Relaxed structures from a DFT study of the etch step HCl(g) → Cl (on 1 Hf) + H (on 1 O) (HCl splitting its H-Cl bond, starting over Hf and O) on aminated monoclinic HfO2(001), with 3.8 bridging NH2 and 3.8 bridging OH per nm²

They can include metastable forms and reference structures, such as a clean host or a free molecule. Learned potentials proposed many of the starting structures, and made any amorphous part.

A slab (ClH25Hf32N8O64), relaxed in r2SCAN+rVV10 with the first 40 atoms held:
130
Lattice="10.179 0 0 0 10.3684 0 0 0 27.5" pbc="T T F"
H 9.373 1.047 6
H 4.284 1.05 6.001
H 4.287 6.232 6
H 9.374 6.232 6.001
H 3.098 2.048 6.49
H 8.188 2.046 6.488
H 3.101 7.231 6.486
H 8.187 7.23 6.488
N 3.767 1.36 6.815
N 8.857 1.359 6.814
N 3.769 6.543 6.813
N 8.856 6.543 6.815
O 4.429 3.962 7.258
O 9.518 3.962 7.258
O 4.428 9.146 7.258
O 9.518 9.146 7.258
H 0.518 0.019 7.366
H 5.608 0.019 7.365
H 0.519 5.203 7.365
H 5.607 5.203 7.37
O 1.145 0.739 7.639
O 6.234 0.739 7.64
O 1.146 5.925 7.638
O 6.234 5.923 7.642
Hf 2.993 4.974 8.156
Hf 8.082 4.974 8.157
Hf 2.992 10.159 8.157
Hf 8.082 10.158 8.157
Hf 5.071 2.413 8.383
Hf 10.161 2.412 8.382
Hf 5.071 7.597 8.383
Hf 10.16 7.596 8.383
O 1.775 3.385 8.637
O 6.864 3.384 8.637
O 1.775 8.568 8.637
O 6.864 8.569 8.637
O 3.574 1.24 9.471
O 8.664 1.239 9.47
O 3.574 6.424 9.47
O 8.663 6.423 9.471
O 4.039 3.894 9.768
O 9.129 3.895 9.768
O 4.041 9.084 9.776
O 9.126 9.081 9.781
O 0.783 1.686 10.327
O 5.872 1.689 10.334
O 0.785 6.875 10.319
O 5.871 6.879 10.325
Hf 2.466 2.772 10.652
Hf 7.556 2.775 10.655
Hf 2.464 7.964 10.655
Hf 7.547 7.969 10.663
Hf 4.707 0.218 11.121
Hf 9.788 0.222 11.116
Hf 4.699 5.403 11.097
Hf 9.784 5.412 11.098
O 1.316 4.299 11.352
O 6.412 4.298 11.355
O 1.319 9.485 11.371
O 6.418 9.493 11.385
O 3.132 6.516 12.034
O 8.213 6.521 12.041
O 3.128 1.331 12.062
O 8.211 1.335 12.073
O 3.617 3.835 12.319
O 8.716 3.839 12.317
O 3.626 9.025 12.331
O 8.714 9.034 12.353
O 0.346 0.877 13.006
O 5.432 0.865 13.039
O 5.436 6.047 12.987
O 0.342 6.068 12.986
Hf 2.051 4.959 13.239
Hf 7.156 4.961 13.25
Hf 2.054 10.131 13.278
Hf 7.166 10.143 13.31
Hf 4.257 2.384 13.72
Hf 9.361 2.389 13.722
Hf 4.315 7.574 13.704
Hf 9.37 7.584 13.732
O 0.876 3.482 14.026
O 5.946 3.489 14.028
O 0.901 8.644 14.026
O 6.019 8.634 14.011
O 2.719 6.45 14.584
O 7.799 6.461 14.598
O 2.689 1.26 14.658
O 7.792 1.294 14.688
O 3.165 3.937 14.88
O 8.255 3.947 14.867
O 3.21 9.094 14.887
O 8.314 9.159 14.968
O 4.921 1.836 15.739
O 10.072 1.8 15.699
O 10.087 6.926 15.695
O 4.974 6.964 15.703
Hf 1.654 2.799 15.934
Hf 6.705 2.808 15.928
Hf 1.694 7.894 15.942
Hf 6.745 8.005 16.011
Hf 3.862 0.098 16.221
Hf 3.76 5.394 16.201
Hf 8.81 5.402 16.212
Hf 8.867 0.249 16.365
O 0.465 9.466 16.612
O 5.576 9.584 16.612
O 0.515 4.442 16.667
O 5.617 4.472 16.705
H 1.131 5.157 16.97
H 6.244 5.199 16.989
H 6.486 0.448 17.078
O 2.337 6.397 17.125
O 7.399 6.413 17.135
O 2.409 1.249 17.198
O 7.163 1.187 17.185
H 0.767 9.871 17.439
N 8.071 3.741 17.481
N 2.967 3.818 17.527
N 2.954 9.004 17.579
N 7.997 9.022 17.611
H 3.649 3.14 17.847
H 8.786 3.082 17.786
H 3.601 8.294 17.905
H 1.9 1.166 18.023
H 8.665 8.351 17.973
H 7.56 3.986 18.323
H 2.466 4.141 18.347
H 2.433 9.281 18.404
H 7.47 9.353 18.411
Cl 9.952 1.059 18.697

A slab (ClH25Hf32N8O64), relaxed in r2SCAN+rVV10 with the first 40 atoms held:
130
Lattice="10.179 0 0 0 10.3684 0 0 0 27.5" pbc="T T F"
H 9.373 1.047 6
H 4.284 1.05 6.001
H 4.287 6.232 6
H 9.374 6.232 6.001
H 3.098 2.048 6.49
H 8.188 2.046 6.488
H 3.101 7.231 6.486
H 8.187 7.23 6.488
N 3.767 1.36 6.815
N 8.857 1.359 6.814
N 3.769 6.543 6.813
N 8.856 6.543 6.815
O 4.429 3.962 7.258
O 9.518 3.962 7.258
O 4.428 9.146 7.258
O 9.518 9.146 7.258
H 0.518 0.019 7.366
H 5.608 0.019 7.365
H 0.519 5.203 7.365
H 5.607 5.203 7.37
O 1.145 0.739 7.639
O 6.234 0.739 7.64
O 1.146 5.925 7.638
O 6.234 5.923 7.642
Hf 2.993 4.974 8.156
Hf 8.082 4.974 8.157
Hf 2.992 10.159 8.157
Hf 8.082 10.158 8.157
Hf 5.071 2.413 8.383
Hf 10.161 2.412 8.382
Hf 5.071 7.597 8.383
Hf 10.16 7.596 8.383
O 1.775 3.385 8.637
O 6.864 3.384 8.637
O 1.775 8.568 8.637
O 6.864 8.569 8.637
O 3.574 1.24 9.471
O 8.664 1.239 9.47
O 3.574 6.424 9.47
O 8.663 6.423 9.471
O 4.039 3.895 9.77
O 9.128 3.895 9.77
O 4.04 9.084 9.778
O 9.126 9.08 9.779
O 0.786 1.682 10.32
O 5.871 1.69 10.335
O 0.787 6.87 10.314
O 5.871 6.878 10.328
Hf 2.465 2.772 10.653
Hf 7.556 2.776 10.656
Hf 2.463 7.961 10.653
Hf 7.549 7.967 10.665
Hf 4.708 0.219 11.122
Hf 9.786 0.224 11.11
Hf 4.7 5.404 11.101
Hf 9.782 5.413 11.103
O 1.313 4.294 11.36
O 6.411 4.299 11.362
O 1.315 9.478 11.374
O 6.416 9.489 11.384
O 3.134 6.518 12.034
O 8.212 6.52 12.048
O 3.128 1.333 12.062
O 8.215 1.334 12.057
O 3.618 3.837 12.321
O 8.713 3.841 12.324
O 3.623 9.024 12.333
O 8.718 9.035 12.351
O 0.356 0.892 12.991
O 5.426 0.858 13.04
O 5.429 6.045 13.006
O 0.353 6.084 12.978
Hf 2.056 4.967 13.24
Hf 7.147 4.946 13.263
Hf 2.048 10.133 13.269
Hf 7.167 10.139 13.309
Hf 4.27 2.394 13.723
Hf 9.361 2.386 13.718
Hf 4.312 7.585 13.708
Hf 9.373 7.586 13.735
O 0.865 3.511 14.042
O 5.956 3.467 14.025
O 6.01 8.637 14.023
O 0.892 8.664 14.046
O 7.804 1.291 14.641
O 2.73 6.459 14.588
O 7.791 6.462 14.609
O 2.674 1.269 14.659
O 3.167 3.947 14.879
O 8.259 3.936 14.883
O 3.207 9.111 14.895
O 8.301 9.148 14.964
O 10.078 1.798 15.695
O 10.093 6.901 15.679
O 4.969 7.006 15.746
O 4.899 1.832 15.753
Hf 1.634 2.827 15.932
Hf 6.733 2.756 15.974
Hf 1.686 7.899 15.954
Hf 6.788 7.945 15.992
Hf 3.77 0.164 16.207
Hf 3.765 5.399 16.207
Hf 8.826 5.373 16.22
Hf 8.836 0.264 16.381
O 5.586 9.645 16.621
O 0.52 4.448 16.708
O 5.61 4.461 16.694
O 0.443 9.417 16.672
H 6.215 0.024 16.906
H 1.142 5.17 16.997
H 6.24 5.172 16.991
O 7.232 1.186 17.109
O 2.331 6.398 17.129
O 7.416 6.395 17.136
O 2.354 1.266 17.21
N 2.977 3.825 17.522
N 8.066 3.77 17.528
N 2.974 9.017 17.57
N 7.96 8.997 17.605
H 0.671 9.744 17.555
H 3.661 3.142 17.827
H 8.735 3.081 17.867
H 3.651 8.32 17.864
H 1.739 1.115 17.96
H 8.617 8.326 17.985
H 7.548 4.069 18.347
H 2.475 4.124 18.351
H 2.477 9.275 18.416
H 7.435 9.355 18.396
Cl 9.963 1.018 18.734
